Relaxed structures from a DFT study of Al(CH3CH(CH2)CH3)(N(CH3)2) adsorbed on Al-terminated Al3Ti(110)

They can include metastable forms and reference structures, such as a clean host or a free molecule. Learned potentials proposed many of the starting structures, and made any amorphous part.

A slab (Al67C6H15NTi18), relaxed in rev-vdW-DF2 with the first 48 atoms held:
107
Lattice="10.842 0 0 -2.7105 12.9145 0 0 0 27.5" pbc="T T F"
Al 1.355 2.152 6
Al 4.066 2.152 6
Al 6.776 2.152 6
Al 9.487 2.152 6
Al -1.355 6.457 6
Al 1.355 6.457 6
Al 4.066 6.457 6
Al 6.776 6.457 6
Al -1.355 10.762 6
Al 1.355 10.762 6
Al 4.066 10.762 6
Al 6.776 10.762 6
Al 0 0 7.355
Ti 2.711 0 7.355
Al 5.421 0 7.355
Ti 8.132 0 7.355
Ti 0 4.305 7.355
Al 2.71 4.305 7.355
Ti 5.421 4.305 7.355
Al 8.132 4.305 7.355
Al 0 8.61 7.355
Ti 2.711 8.61 7.355
Al 5.421 8.61 7.355
Ti 8.131 8.61 7.355
Al 1.355 2.152 8.71
Al 4.066 2.152 8.71
Al 6.776 2.152 8.71
Al 9.487 2.152 8.71
Al -1.355 6.457 8.71
Al 1.355 6.457 8.71
Al 4.066 6.457 8.71
Al 6.776 6.457 8.71
Al -1.355 10.762 8.71
Al 1.355 10.762 8.71
Al 4.066 10.762 8.71
Al 6.776 10.762 8.71
Ti 0 0 10.066
Al 2.711 0 10.066
Ti 5.421 0 10.066
Al 8.132 0 10.066
Al 0 4.305 10.066
Ti 2.71 4.305 10.066
Al 5.421 4.305 10.066
Ti 8.132 4.305 10.066
Ti 0 8.61 10.066
Al 2.711 8.61 10.066
Ti 5.421 8.61 10.066
Al 8.131 8.61 10.066
Al 9.483 2.148 11.422
Al 1.349 2.152 11.408
Al 4.061 2.157 11.406
Al 6.775 2.161 11.381
Al -1.353 6.456 11.41
Al 1.359 6.453 11.409
Al 4.068 6.46 11.408
Al 6.779 6.46 11.412
Al -1.357 10.758 11.378
Al 1.352 10.759 11.4
Al 4.061 10.769 11.385
Al 6.769 10.762 11.444
Ti -0.005 4.295 12.795
Ti 5.414 4.311 12.786
Ti 2.716 8.61 12.775
Ti 8.147 8.615 12.787
Ti -0.008 12.912 12.775
Ti 5.394 12.912 12.797
Al 5.385 0.016 12.911
Al 0.014 8.584 12.948
Al 8.131 12.868 12.919
Al 2.703 4.308 12.967
Al 8.128 4.298 12.982
Al 5.441 8.649 12.997
Al 6.728 2.175 14.002
Al -1.302 10.733 14.002
Al 4.012 10.748 13.989
Al 1.352 10.764 14.048
Al 1.345 2.139 14.058
Al 9.486 2.118 14.069
Al 4.042 2.153 14.059
Al 1.357 6.456 14.067
Al 4.07 6.463 14.058
Al 6.781 6.471 14.065
Al 9.482 6.459 14.065
Al 6.858 10.753 14.223
Al 5.317 12.734 15.518
N 6.645 11.367 16.121
H -2.582 12.75 16.143
H 5.117 0.352 16.2
H 5.199 9.857 16.53
C 7.832 11.953 16.772
H -2.228 11.188 16.939
C 6.088 10.314 16.996
H 3.069 11.006 17.049
C 7.075 0.566 17.113
H 7.223 1.663 17.072
C 5.564 0.267 17.213
H 6.833 9.514 17.159
H 4.975 2.306 17.731
H 1.516 11.532 17.729
C 2.594 11.756 17.703
H 7.561 12.384 17.753
H 5.794 10.728 17.976
H 7.572 0.246 18.051
C 4.843 1.28 18.108
H 3.761 1.073 18.159
H 2.994 11.617 18.722
H 5.245 1.244 19.135

A slab (Al67C6H15NTi18), relaxed in rev-vdW-DF2 with the first 48 atoms held:
107
Lattice="10.842 0 0 -2.7105 12.9145 0 0 0 27.5" pbc="T T F"
Al 1.355 2.152 6
Al 4.066 2.152 6
Al 6.776 2.152 6
Al 9.487 2.152 6
Al -1.355 6.457 6
Al 1.355 6.457 6
Al 4.066 6.457 6
Al 6.776 6.457 6
Al -1.355 10.762 6
Al 1.355 10.762 6
Al 4.066 10.762 6
Al 6.776 10.762 6
Al 0 0 7.355
Ti 2.711 0 7.355
Al 5.421 0 7.355
Ti 8.132 0 7.355
Ti 0 4.305 7.355
Al 2.71 4.305 7.355
Ti 5.421 4.305 7.355
Al 8.132 4.305 7.355
Al 0 8.61 7.355
Ti 2.711 8.61 7.355
Al 5.421 8.61 7.355
Ti 8.131 8.61 7.355
Al 1.355 2.152 8.71
Al 4.066 2.152 8.71
Al 6.776 2.152 8.71
Al 9.487 2.152 8.71
Al -1.355 6.457 8.71
Al 1.355 6.457 8.71
Al 4.066 6.457 8.71
Al 6.776 6.457 8.71
Al -1.355 10.762 8.71
Al 1.355 10.762 8.71
Al 4.066 10.762 8.71
Al 6.776 10.762 8.71
Ti 0 0 10.066
Al 2.711 0 10.066
Ti 5.421 0 10.066
Al 8.132 0 10.066
Al 0 4.305 10.066
Ti 2.71 4.305 10.066
Al 5.421 4.305 10.066
Ti 8.132 4.305 10.066
Ti 0 8.61 10.066
Al 2.711 8.61 10.066
Ti 5.421 8.61 10.066
Al 8.131 8.61 10.066
Al 9.491 2.146 11.384
Al 1.357 2.155 11.405
Al 4.067 2.157 11.377
Al 6.784 2.153 11.444
Al 1.352 6.462 11.408
Al 4.064 6.458 11.411
Al 6.774 6.455 11.413
Al 9.485 6.455 11.407
Al -1.35 10.759 11.409
Al 1.362 10.763 11.408
Al 4.069 10.766 11.415
Al 6.777 10.753 11.376
Ti 2.718 0.003 12.778
Ti 8.157 0 12.793
Ti -0.005 4.306 12.776
Ti 5.407 4.301 12.787
Ti 2.716 8.62 12.793
Ti 8.139 8.603 12.782
Al 5.422 0.049 12.921
Al 2.697 4.33 12.949
Al -2.676 12.9 12.915
Al 8.113 4.267 12.997
Al 0.008 8.609 12.966
Al 5.427 8.616 12.98
Al 4.016 2.184 14.002
Al 9.543 2.168 13.989
Al 6.826 10.738 13.999
Al 1.358 2.151 14.058
Al 6.773 6.446 14.067
Al 1.355 6.461 14.066
Al 4.072 6.456 14.066
Al 9.482 6.455 14.057
Al -1.331 10.763 14.064
Al 1.366 10.774 14.057
Al 4.064 10.795 14.056
Al 6.7 2.166 14.223
Al 8.234 0.178 15.502
H 5.28 0.202 16.148
N 6.922 1.552 16.122
H 6.547 10.325 16.433
H 8.425 3.002 16.545
C 5.727 0.988 16.777
H 4.961 1.768 16.949
H 7.617 12.62 16.855
C 7.505 2.593 16.994
H 6.794 3.428 17.13
H 4.218 10.873 17.127
C 6.553 12.4 17.069
C 6.394 10.902 17.378
H 5.993 0.548 17.756
C 4.983 10.579 17.868
H 9.015 0.066 17.979
H 7.756 2.182 17.986
H 8.467 10.579 17.973
H 4.856 9.503 18.062
C 7.453 10.398 18.361
H 7.349 9.318 18.551
H 4.766 11.123 18.803
H 7.364 10.925 19.326

A slab (Al67C6H15NTi18), relaxed in rev-vdW-DF2 with the first 48 atoms held:
107
Lattice="10.842 0 0 -2.7105 12.9145 0 0 0 27.5" pbc="T T F"
Al 1.355 2.152 6
Al 4.066 2.152 6
Al 6.776 2.152 6
Al 9.487 2.152 6
Al -1.355 6.457 6
Al 1.355 6.457 6
Al 4.066 6.457 6
Al 6.776 6.457 6
Al -1.355 10.762 6
Al 1.355 10.762 6
Al 4.066 10.762 6
Al 6.776 10.762 6
Al 0 0 7.355
Ti 2.711 0 7.355
Al 5.421 0 7.355
Ti 8.132 0 7.355
Ti 0 4.305 7.355
Al 2.71 4.305 7.355
Ti 5.421 4.305 7.355
Al 8.132 4.305 7.355
Al 0 8.61 7.355
Ti 2.711 8.61 7.355
Al 5.421 8.61 7.355
Ti 8.131 8.61 7.355
Al 1.355 2.152 8.71
Al 4.066 2.152 8.71
Al 6.776 2.152 8.71
Al 9.487 2.152 8.71
Al -1.355 6.457 8.71
Al 1.355 6.457 8.71
Al 4.066 6.457 8.71
Al 6.776 6.457 8.71
Al -1.355 10.762 8.71
Al 1.355 10.762 8.71
Al 4.066 10.762 8.71
Al 6.776 10.762 8.71
Ti 0 0 10.066
Al 2.711 0 10.066
Ti 5.421 0 10.066
Al 8.132 0 10.066
Al 0 4.305 10.066
Ti 2.71 4.305 10.066
Al 5.421 4.305 10.066
Ti 8.132 4.305 10.066
Ti 0 8.61 10.066
Al 2.711 8.61 10.066
Ti 5.421 8.61 10.066
Al 8.131 8.61 10.066
Al 9.483 2.146 11.421
Al 1.348 2.152 11.408
Al 4.06 2.155 11.396
Al 6.774 2.159 11.38
Al -1.353 6.455 11.409
Al 1.359 6.453 11.408
Al 4.067 6.46 11.408
Al 6.778 6.459 11.412
Al -1.356 10.759 11.371
Al 1.355 10.758 11.403
Al 4.062 10.77 11.394
Al 6.77 10.763 11.438
Ti -0.005 4.296 12.793
Ti 5.413 4.31 12.781
Ti 2.719 8.611 12.778
Ti 8.151 8.61 12.778
Ti -0.009 12.912 12.773
Ti 5.396 12.913 12.819
Al 5.384 0.017 12.91
Al 0.019 8.58 12.945
Al 8.131 12.864 12.931
Al 2.702 4.312 12.964
Al 8.125 4.3 12.981
Al 5.439 8.649 12.99
Al 4.037 2.157 14.039
Al 6.728 2.175 14.005
Al -1.292 10.727 13.989
Al 4.018 10.764 14.009
Al 1.345 2.14 14.058
Al 9.489 2.132 14.066
Al 1.359 6.455 14.067
Al 4.073 6.462 14.058
Al 6.782 6.47 14.065
Al 9.483 6.459 14.064
Al 1.359 10.761 14.053
Al 6.871 10.714 14.204
Al 5.441 12.73 15.546
N 6.689 11.268 16.11
H -2.48 12.58 16.183
H 5.103 0 16.312
H 6.323 2.185 16.488
H 5.138 9.859 16.497
C 7.903 11.775 16.778
H -2.189 10.972 16.908
H 6.757 9.354 17.049
C 6.077 10.219 16.951
C 5.092 0.598 17.239
H 4.164 1.193 17.243
C 7.613 0.641 17.284
C 6.335 1.481 17.355
H 8.484 1.271 17.562
H 7.655 12.174 17.778
H 5.85 10.604 17.96
H 2.333 12.809 18.089
H 4.856 12.766 18.06
C 6.272 2.351 18.613
H 5.36 2.967 18.632
H 7.141 3.024 18.673
H 6.274 1.718 19.516

A slab (Al67C6H15NTi18), relaxed in rev-vdW-DF2 with the first 48 atoms held:
107
Lattice="10.842 0 0 -2.7105 12.9145 0 0 0 27.5" pbc="T T F"
Al 1.355 2.152 6
Al 4.066 2.152 6
Al 6.776 2.152 6
Al 9.487 2.152 6
Al -1.355 6.457 6
Al 1.355 6.457 6
Al 4.066 6.457 6
Al 6.776 6.457 6
Al -1.355 10.762 6
Al 1.355 10.762 6
Al 4.066 10.762 6
Al 6.776 10.762 6
Al 0 0 7.355
Ti 2.711 0 7.355
Al 5.421 0 7.355
Ti 8.132 0 7.355
Ti 0 4.305 7.355
Al 2.71 4.305 7.355
Ti 5.421 4.305 7.355
Al 8.132 4.305 7.355
Al 0 8.61 7.355
Ti 2.711 8.61 7.355
Al 5.421 8.61 7.355
Ti 8.131 8.61 7.355
Al 1.355 2.152 8.71
Al 4.066 2.152 8.71
Al 6.776 2.152 8.71
Al 9.487 2.152 8.71
Al -1.355 6.457 8.71
Al 1.355 6.457 8.71
Al 4.066 6.457 8.71
Al 6.776 6.457 8.71
Al -1.355 10.762 8.71
Al 1.355 10.762 8.71
Al 4.066 10.762 8.71
Al 6.776 10.762 8.71
Ti 0 0 10.066
Al 2.711 0 10.066
Ti 5.421 0 10.066
Al 8.132 0 10.066
Al 0 4.305 10.066
Ti 2.71 4.305 10.066
Al 5.421 4.305 10.066
Ti 8.132 4.305 10.066
Ti 0 8.61 10.066
Al 2.711 8.61 10.066
Ti 5.421 8.61 10.066
Al 8.131 8.61 10.066
Al 4.069 2.147 11.409
Al 1.357 2.151 11.41
Al 6.778 2.155 11.408
Al 9.489 2.154 11.413
Al 1.354 6.453 11.378
Al 4.063 6.454 11.399
Al 6.771 6.464 11.384
Al 9.479 6.457 11.444
Al -1.359 10.757 11.422
Al 1.349 10.762 11.408
Al 4.061 10.766 11.406
Al 6.774 10.77 11.381
Ti 8.124 0.006 12.786
Ti 0.014 4.309 12.787
Ti 5.426 4.304 12.775
Ti 2.702 8.607 12.775
Ti 8.103 8.606 12.797
Ti -0.005 12.904 12.795
Al 2.724 4.279 12.948
Al -0.002 8.563 12.919
Al 5.384 8.625 12.911
Al 5.413 0.002 12.967
Al 8.15 4.343 12.996
Al 8.127 12.907 12.983
Al 1.407 6.428 14.003
Al 6.721 6.442 13.987
Al 4.062 6.458 14.047
Al 6.728 10.783 14.003
Al 1.35 2.154 14.065
Al 4.067 2.151 14.067
Al 6.78 2.157 14.058
Al 9.491 2.165 14.065
Al -1.357 10.726 14.07
Al 1.344 10.748 14.058
Al 4.041 10.762 14.059
Al -1.275 6.446 14.223
Al 8.022 8.424 15.519
N 9.352 7.057 16.121
H 0.125 8.44 16.147
H 5.11 8.948 16.19
H 7.905 5.547 16.528
C -0.304 7.643 16.774
H 0.477 6.877 16.942
C 8.794 6.003 16.994
H 5.772 6.685 17.037
C 7.063 9.161 17.114
H 7.21 10.259 17.08
H 9.538 5.202 17.156
C 5.551 8.86 17.206
H 4.213 7.207 17.708
C 5.291 7.432 17.689
H 4.958 10.896 17.728
H -0.576 8.072 17.756
H 8.5 6.415 17.975
H 7.556 8.836 18.052
H 3.743 9.661 18.143
C 4.824 9.868 18.101
H 5.684 7.291 18.711
H 5.22 9.829 19.129

A slab (Al67C6H15NTi18), relaxed in rev-vdW-DF2 with the first 48 atoms held:
107
Lattice="10.842 0 0 -2.7105 12.9145 0 0 0 27.5" pbc="T T F"
Al 1.355 2.152 6
Al 4.066 2.152 6
Al 6.776 2.152 6
Al 9.487 2.152 6
Al -1.355 6.457 6
Al 1.355 6.457 6
Al 4.066 6.457 6
Al 6.776 6.457 6
Al -1.355 10.762 6
Al 1.355 10.762 6
Al 4.066 10.762 6
Al 6.776 10.762 6
Al 0 0 7.355
Ti 2.711 0 7.355
Al 5.421 0 7.355
Ti 8.132 0 7.355
Ti 0 4.305 7.355
Al 2.71 4.305 7.355
Ti 5.421 4.305 7.355
Al 8.132 4.305 7.355
Al 0 8.61 7.355
Ti 2.711 8.61 7.355
Al 5.421 8.61 7.355
Ti 8.131 8.61 7.355
Al 1.355 2.152 8.71
Al 4.066 2.152 8.71
Al 6.776 2.152 8.71
Al 9.487 2.152 8.71
Al -1.355 6.457 8.71
Al 1.355 6.457 8.71
Al 4.066 6.457 8.71
Al 6.776 6.457 8.71
Al -1.355 10.762 8.71
Al 1.355 10.762 8.71
Al 4.066 10.762 8.71
Al 6.776 10.762 8.71
Ti 0 0 10.066
Al 2.711 0 10.066
Ti 5.421 0 10.066
Al 8.132 0 10.066
Al 0 4.305 10.066
Ti 2.71 4.305 10.066
Al 5.421 4.305 10.066
Ti 8.132 4.305 10.066
Ti 0 8.61 10.066
Al 2.711 8.61 10.066
Ti 5.421 8.61 10.066
Al 8.131 8.61 10.066
Al 6.772 2.146 11.383
Al 1.353 2.156 11.378
Al 4.063 2.155 11.404
Al 9.479 2.153 11.446
Al -1.354 6.454 11.412
Al 1.355 6.457 11.411
Al 4.07 6.462 11.407
Al 6.78 6.455 11.409
Al -1.362 10.762 11.405
Al 1.35 10.758 11.41
Al 4.064 10.754 11.377
Al 6.773 10.767 11.412
Ti 2.703 0.003 12.777
Ti 0.014 4.299 12.787
Ti 5.427 4.306 12.778
Ti 2.702 8.607 12.78
Ti 8.125 8.616 12.793
Ti 5.395 12.912 12.793
Al -0.001 0.052 12.92
Al 2.725 4.33 12.949
Al 2.675 12.897 12.915
Al 8.149 4.266 12.998
Al -0.01 8.604 12.968
Al 5.415 8.621 12.974
Al 1.405 2.185 14.004
Al 6.722 2.164 13.989
Al 4.012 10.737 13.997
Al 4.063 2.148 14.055
Al 9.487 6.446 14.066
Al 1.352 6.454 14.066
Al 4.068 6.462 14.064
Al 6.778 6.458 14.059
Al -1.366 10.772 14.055
Al 1.329 10.762 14.065
Al 6.778 10.795 14.053
Al 9.563 2.167 14.228
Al 8.033 0.169 15.502
N 9.339 1.544 16.125
H 0.143 0.199 16.15
H 4.275 10.32 16.38
H 7.83 2.988 16.55
C 10.534 0.981 16.781
H 3.228 12.626 16.857
H 0.455 1.763 16.958
C 8.751 2.58 17
H 9.459 3.417 17.142
H 6.599 10.819 17.13
C 4.289 12.381 17.063
C 4.419 10.874 17.34
H 10.267 0.538 17.758
C 5.815 10.516 17.847
H 2.33 10.566 17.884
H 7.261 0.023 17.984
H 8.498 2.163 17.99
H 5.923 9.433 18.013
C 3.333 10.361 18.289
H 3.419 9.276 18.453
H 6.022 11.03 18.801
H 3.409 10.863 19.267
